Relaxed crystal structures

U2Co2Sn (P4/mbm), relaxed in r2SCAN:
{"group": "P4/mbm", "cell": {"a": 7.268, "c": 3.54}, "sites": [["U", "4g", 0.1642, 0.6642, 0], ["Co", "4h", 0.3625, 0.8625, 0.5], ["Sn", "2b", 0, 0, 0.5]]}

UCo2Si2 (I4/mmm), relaxed in r2SCAN:
{"group": "I4/mmm", "cell": {"a": 4.002, "c": 9.23}, "sites": [["U", "2a", 0, 0, 0], ["Co", "4d", 0, 0.5, 0.25], ["Si", "4e", 0, 0, 0.3697]]}

PaCo2Si2 (I4/mmm), relaxed in r2SCAN:
{"group": "I4/mmm", "cell": {"a": 3.983, "c": 9.268}, "sites": [["Pa", "2a", 0, 0, 0], ["Co", "4d", 0, 0.5, 0.25], ["Si", "4e", 0, 0, 0.3694]]}

TiCo2Si2 (I4/mmm), relaxed in r2SCAN:
{"group": "I4/mmm", "cell": {"a": 3.626, "c": 9.553}, "sites": [["Ti", "2a", 0, 0, 0], ["Co", "4d", 0, 0.5, 0.25], ["Si", "4e", 0, 0, 0.3803]]}

Ti2Co2Si (Immm), relaxed in r2SCAN:
{"group": "Immm", "cell": {"a": 7.17, "b": 4.882, "c": 3.748}, "sites": [["Ti", "4f", 0.2021, 0.5, 0], ["Co", "4h", 0, 0.2644, 0.5], ["Si", "2a", 0, 0, 0]]}

PaCo2Si2 (I4/mmm), relaxed in PBE:
{"group": "I4/mmm", "cell": {"a": 3.969, "c": 9.415}, "sites": [["Pa", "2a", 0, 0, 0], ["Co", "4d", 0, 0.5, 0.25], ["Si", "4e", 0, 0, 0.3712]]}

PaCo2Si2 (P4/nmm), relaxed in r2SCAN:
{"group": "P4/nmm", "origin": 2, "cell": {"a": 3.888, "c": 9.466}, "sites": [["Pa", "2c", 0.25, 0.25, 0.7499], ["Co", "2a", 0.75, 0.25, 0], ["Co", "2c", 0.25, 0.25, 0.3706], ["Si", "2b", 0.75, 0.25, 0.5], ["Si", "2c", 0.25, 0.25, 0.1295]]}

PaCo2Si2 (I4/mmm), relaxed in r2SCAN:
{"group": "I4/mmm", "cell": {"a": 3.95, "c": 27.872}, "sites": [["Pa", "2a", 0, 0, 0], ["Pa", "4e", 0, 0, 0.3339], ["Co", "8g", 0, 0.5, 0.0835], ["Co", "4e", 0, 0, 0.2075], ["Si", "4e", 0, 0, 0.4564], ["Si", "4e", 0, 0, 0.126], ["Si", "4d", 0, 0.5, 0.25]]}

PaCo2Si2 (I4/mmm), relaxed in r2SCAN:
{"group": "I4/mmm", "cell": {"a": 3.877, "c": 9.616}, "sites": [["Pa", "2a", 0, 0, 0], ["Si", "4d", 0, 0.5, 0.25], ["Co", "4e", 0, 0, 0.3771]]}
